Relaxed structures from a DFT study of CHCHC(O)CHCHCCH adsorbed on Mo(110)

They can include metastable forms and reference structures, such as a clean host or a free molecule. Learned potentials proposed many of the starting structures, and made any amorphous part.

A slab (C7H5Mo64O), relaxed in rev-vdW-DF2 with the first 32 atoms held:
77
Lattice="10.9074 0 0 -3.6358 10.2836 0 0 0 22.5" pbc="T T F"
Mo 0 0 6
Mo 2.727 0 6
Mo 5.454 0 6
Mo 8.181 0 6
Mo -0.909 2.571 6
Mo 1.818 2.571 6
Mo 4.545 2.571 6
Mo 7.272 2.571 6
Mo -1.818 5.142 6
Mo 0.909 5.142 6
Mo 3.636 5.142 6
Mo 6.363 5.142 6
Mo -2.727 7.713 6
Mo 0 7.713 6
Mo 2.727 7.713 6
Mo 5.454 7.713 6
Mo 0.909 1.285 8.226
Mo 3.636 1.285 8.226
Mo 6.363 1.285 8.226
Mo 9.089 1.285 8.226
Mo 0 3.856 8.226
Mo 2.727 3.856 8.226
Mo 5.454 3.856 8.226
Mo 8.181 3.856 8.226
Mo -0.909 6.427 8.226
Mo 1.818 6.427 8.226
Mo 4.545 6.427 8.226
Mo 7.272 6.427 8.226
Mo -1.818 8.998 8.226
Mo 0.909 8.998 8.226
Mo 3.636 8.998 8.226
Mo 6.363 8.998 8.226
Mo 1.808 2.562 10.424
Mo 7.266 2.576 10.446
Mo 9.986 2.567 10.437
Mo 6.377 5.168 10.441
Mo 5.486 7.723 10.431
Mo 5.435 0.009 10.481
Mo 8.162 0.005 10.477
Mo 4.545 2.575 10.503
Mo -1.813 5.14 10.461
Mo 0.918 5.147 10.454
Mo 3.656 5.133 10.494
Mo -2.725 7.707 10.466
Mo 0.003 7.707 10.458
Mo 2.757 7.699 10.463
Mo -0.925 10.252 10.463
Mo 7.268 10.27 10.471
Mo 0.784 1.312 12.575
Mo 9.065 1.275 12.615
Mo -0.004 3.844 12.612
Mo 8.179 3.823 12.587
Mo -0.879 6.415 12.587
Mo 7.321 6.46 12.583
Mo 1.05 8.93 12.65
Mo 3.711 8.931 12.591
Mo 6.401 8.962 12.6
Mo 3.481 1.358 12.659
Mo 2.519 3.834 12.722
Mo 5.567 3.827 12.674
Mo 1.814 6.438 12.663
Mo 4.546 6.38 12.661
Mo -1.708 9.087 12.683
Mo 6.364 1.19 12.784
C 4.726 0.364 14.107
C 3.197 5.476 14.148
C -0.18 9.964 14.142
O 3.315 2.761 14.334
C 4.507 3.381 14.624
C 4.478 4.847 14.577
C 5.653 1.118 14.929
C 5.641 2.565 14.945
H 2.626 5.983 14.956
H -0.68 9.845 15.116
H 5.109 5.351 15.324
H 6.466 3.052 15.47
H 6.34 0.608 15.611

A slab (C7H5Mo64O), relaxed in rev-vdW-DF2 with the first 32 atoms held:
77
Lattice="10.9074 0 0 -3.6358 10.2836 0 0 0 22.5" pbc="T T F"
Mo 0 0 6
Mo 2.727 0 6
Mo 5.454 0 6
Mo 8.181 0 6
Mo -0.909 2.571 6
Mo 1.818 2.571 6
Mo 4.545 2.571 6
Mo 7.272 2.571 6
Mo -1.818 5.142 6
Mo 0.909 5.142 6
Mo 3.636 5.142 6
Mo 6.363 5.142 6
Mo -2.727 7.713 6
Mo 0 7.713 6
Mo 2.727 7.713 6
Mo 5.454 7.713 6
Mo 0.909 1.285 8.226
Mo 3.636 1.285 8.226
Mo 6.363 1.285 8.226
Mo 9.089 1.285 8.226
Mo 0 3.856 8.226
Mo 2.727 3.856 8.226
Mo 5.454 3.856 8.226
Mo 8.181 3.856 8.226
Mo -0.909 6.427 8.226
Mo 1.818 6.427 8.226
Mo 4.545 6.427 8.226
Mo 7.272 6.427 8.226
Mo -1.818 8.998 8.226
Mo 0.909 8.998 8.226
Mo 3.636 8.998 8.226
Mo 6.363 8.998 8.226
Mo 4.522 2.542 10.432
Mo -0.898 2.59 10.446
Mo 1.808 2.559 10.434
Mo 1.808 10.247 10.419
Mo 0.003 0.009 10.471
Mo 8.165 0.015 10.468
Mo 7.272 2.575 10.487
Mo 0.927 5.14 10.478
Mo 3.653 5.128 10.51
Mo -1.819 5.156 10.467
Mo 6.358 5.16 10.503
Mo -2.712 7.722 10.454
Mo 0.001 7.702 10.462
Mo 2.743 7.685 10.454
Mo 5.471 7.724 10.45
Mo -0.915 10.276 10.454
Mo 0.931 1.329 12.609
Mo 3.596 1.271 12.559
Mo 0.016 3.857 12.603
Mo 8.23 3.862 12.64
Mo -0.913 6.416 12.594
Mo 1.836 6.469 12.649
Mo -1.81 8.993 12.598
Mo 0.919 8.997 12.563
Mo 3.689 9.047 12.639
Mo 6.45 9.03 12.57
Mo 6.267 1.279 12.654
Mo 9.154 1.302 12.703
Mo 5.433 3.792 12.711
Mo 2.731 3.907 12.686
Mo 7.287 6.425 12.652
Mo 4.56 6.613 12.73
C 7.69 0.329 14.143
C 7.659 1.768 14.2
C 3.169 5.519 14.165
O 5.874 6.258 14.378
C 6.696 4.021 14.594
C 4.18 4.524 14.62
C 5.581 4.938 14.619
C 6.574 2.567 14.711
H 7.697 4.481 14.796
H 2.503 5.91 14.966
H 3.991 10.017 15.072
H 5.871 2.131 15.433
H 3.902 3.765 15.367

A slab (C7H5Mo64O), relaxed in rev-vdW-DF2 with the first 32 atoms held:
77
Lattice="10.9074 0 0 -3.6358 10.2836 0 0 0 22.5" pbc="T T F"
Mo 0 0 6
Mo 2.727 0 6
Mo 5.454 0 6
Mo 8.181 0 6
Mo -0.909 2.571 6
Mo 1.818 2.571 6
Mo 4.545 2.571 6
Mo 7.272 2.571 6
Mo -1.818 5.142 6
Mo 0.909 5.142 6
Mo 3.636 5.142 6
Mo 6.363 5.142 6
Mo -2.727 7.713 6
Mo 0 7.713 6
Mo 2.727 7.713 6
Mo 5.454 7.713 6
Mo 0.909 1.285 8.226
Mo 3.636 1.285 8.226
Mo 6.363 1.285 8.226
Mo 9.089 1.285 8.226
Mo 0 3.856 8.226
Mo 2.727 3.856 8.226
Mo 5.454 3.856 8.226
Mo 8.181 3.856 8.226
Mo -0.909 6.427 8.226
Mo 1.818 6.427 8.226
Mo 4.545 6.427 8.226
Mo 7.272 6.427 8.226
Mo -1.818 8.998 8.226
Mo 0.909 8.998 8.226
Mo 3.636 8.998 8.226
Mo 6.363 8.998 8.226
Mo 1.81 2.555 10.433
Mo -1.807 5.158 10.438
Mo 6.371 5.159 10.444
Mo 5.46 7.73 10.434
Mo 1.812 10.251 10.424
Mo 2.72 0.001 10.462
Mo 8.172 0.006 10.487
Mo 10.881 0.018 10.498
Mo -0.906 2.586 10.459
Mo 4.534 2.56 10.464
Mo 7.295 2.573 10.496
Mo 0.924 5.134 10.487
Mo 3.656 5.125 10.489
Mo -2.732 7.726 10.463
Mo -0.001 7.708 10.464
Mo 2.746 7.683 10.465
Mo 6.262 1.238 12.639
Mo 0.902 1.316 12.61
Mo 3.628 1.265 12.581
Mo 0.02 3.862 12.58
Mo 8.164 3.903 12.603
Mo -0.892 6.432 12.588
Mo 7.301 6.446 12.571
Mo -1.81 9.002 12.614
Mo 0.885 8.981 12.58
Mo 3.658 8.986 12.606
Mo 6.405 8.968 12.607
Mo 2.715 3.848 12.651
Mo 5.474 3.835 12.723
Mo 1.812 6.442 12.666
Mo 4.577 6.441 12.671
Mo 9.122 1.273 12.835
C 7.636 0.277 14.148
C 4.285 4.845 14.218
C 3.045 5.532 14.221
O 8.534 2.775 14.36
H 3.958 9.531 14.63
C 7.227 2.598 14.748
C 6.817 1.249 14.857
C 5.012 3.842 14.946
C 6.456 3.822 14.874
H 7.026 4.729 15.101
H 2.608 5.801 15.198
H 4.465 3.017 15.417
H 6.001 0.962 15.527

A slab (C7H5Mo64O), relaxed in rev-vdW-DF2 with the first 32 atoms held:
77
Lattice="10.9074 0 0 -3.6358 10.2836 0 0 0 22.5" pbc="T T F"
Mo 0 0 6
Mo 2.727 0 6
Mo 5.454 0 6
Mo 8.181 0 6
Mo -0.909 2.571 6
Mo 1.818 2.571 6
Mo 4.545 2.571 6
Mo 7.272 2.571 6
Mo -1.818 5.142 6
Mo 0.909 5.142 6
Mo 3.636 5.142 6
Mo 6.363 5.142 6
Mo -2.727 7.713 6
Mo 0 7.713 6
Mo 2.727 7.713 6
Mo 5.454 7.713 6
Mo 0.909 1.285 8.226
Mo 3.636 1.285 8.226
Mo 6.363 1.285 8.226
Mo 9.089 1.285 8.226
Mo 0 3.856 8.226
Mo 2.727 3.856 8.226
Mo 5.454 3.856 8.226
Mo 8.181 3.856 8.226
Mo -0.909 6.427 8.226
Mo 1.818 6.427 8.226
Mo 4.545 6.427 8.226
Mo 7.272 6.427 8.226
Mo -1.818 8.998 8.226
Mo 0.909 8.998 8.226
Mo 3.636 8.998 8.226
Mo 6.363 8.998 8.226
Mo 8.197 0.008 10.434
Mo 10.893 0.011 10.44
Mo 6.371 5.158 10.443
Mo -0.006 7.681 10.433
Mo -0.919 10.264 10.439
Mo -0.901 2.574 10.467
Mo 1.828 2.565 10.481
Mo 4.551 2.571 10.483
Mo 7.274 2.59 10.466
Mo 0.913 5.138 10.451
Mo 3.644 5.147 10.451
Mo 9.084 5.129 10.466
Mo 2.713 7.712 10.478
Mo 5.443 7.726 10.468
Mo 8.17 7.707 10.46
Mo 1.838 10.259 10.507
Mo 3.618 1.197 12.631
Mo 9.145 1.295 12.613
Mo -0.053 3.928 12.627
Mo 8.188 3.862 12.591
Mo -0.91 6.425 12.574
Mo 4.615 6.36 12.571
Mo 7.252 6.384 12.604
Mo -1.878 8.972 12.555
Mo 6.349 9.031 12.598
Mo 6.545 1.244 12.673
Mo 0.981 1.363 12.668
Mo 5.354 3.744 12.729
Mo 2.642 3.973 12.673
Mo 1.867 6.474 12.703
Mo 0.79 8.931 12.68
Mo 3.705 8.981 12.716
C 2.487 2.343 14.144
C 3.877 2.785 14.082
C 2.225 8.144 14.175
O 4.312 0.026 14.268
C 5.585 0.263 14.722
H 2.336 7.178 14.749
C 5.114 2.784 14.847
C 2.756 9.326 14.823
C 5.944 1.591 15.02
H 2.065 2.119 15.134
H 6.897 1.734 15.535
H 5.328 3.607 15.541
H 3.508 9.267 15.619

A slab (C7H5Mo64O), relaxed in rev-vdW-DF2 with the first 32 atoms held:
77
Lattice="10.9074 0 0 -3.6358 10.2836 0 0 0 22.5" pbc="T T F"
Mo 0 0 6
Mo 2.727 0 6
Mo 5.454 0 6
Mo 8.181 0 6
Mo -0.909 2.571 6
Mo 1.818 2.571 6
Mo 4.545 2.571 6
Mo 7.272 2.571 6
Mo -1.818 5.142 6
Mo 0.909 5.142 6
Mo 3.636 5.142 6
Mo 6.363 5.142 6
Mo -2.727 7.713 6
Mo 0 7.713 6
Mo 2.727 7.713 6
Mo 5.454 7.713 6
Mo 0.909 1.285 8.226
Mo 3.636 1.285 8.226
Mo 6.363 1.285 8.226
Mo 9.089 1.285 8.226
Mo 0 3.856 8.226
Mo 2.727 3.856 8.226
Mo 5.454 3.856 8.226
Mo 8.181 3.856 8.226
Mo -0.909 6.427 8.226
Mo 1.818 6.427 8.226
Mo 4.545 6.427 8.226
Mo 7.272 6.427 8.226
Mo -1.818 8.998 8.226
Mo 0.909 8.998 8.226
Mo 3.636 8.998 8.226
Mo 6.363 8.998 8.226
Mo 1.824 2.595 10.427
Mo 7.309 2.579 10.444
Mo -0.015 7.696 10.437
Mo 5.42 7.704 10.442
Mo 8.186 0.007 10.511
Mo 10.897 0.022 10.47
Mo -0.893 2.579 10.45
Mo 4.555 2.568 10.467
Mo -1.818 5.144 10.458
Mo 0.913 5.146 10.467
Mo 3.635 5.136 10.463
Mo 6.363 5.144 10.461
Mo 2.712 7.717 10.478
Mo 8.164 7.717 10.459
Mo -0.916 10.28 10.473
Mo 1.827 10.269 10.476
Mo 0.87 1.256 12.633
Mo 3.594 1.336 12.611
Mo 6.346 1.294 12.639
Mo 0.002 3.833 12.594
Mo 2.718 3.843 12.6
Mo 8.189 3.828 12.591
Mo 5.446 3.884 12.601
Mo -0.908 6.444 12.598
Mo 1.799 6.411 12.589
Mo 4.555 6.369 12.599
Mo 7.273 6.409 12.589
Mo 6.393 8.981 12.623
Mo -1.75 8.949 12.67
Mo 0.879 8.994 12.653
Mo 8.995 1.341 12.811
Mo 3.618 8.879 12.765
C -3.028 9.898 14.112
C 4.792 0.447 14.162
C 2.394 10.033 14.172
H 0.674 0.717 14.508
O 8.963 0.816 14.736
C 6.812 9.191 14.789
C 5.477 9.76 14.797
H 4.358 0.729 15.138
C 4.383 8.859 15.117
C 3.003 9.103 15.068
H 6.986 8.255 15.326
H 4.698 7.92 15.582
H 2.347 8.4 15.595
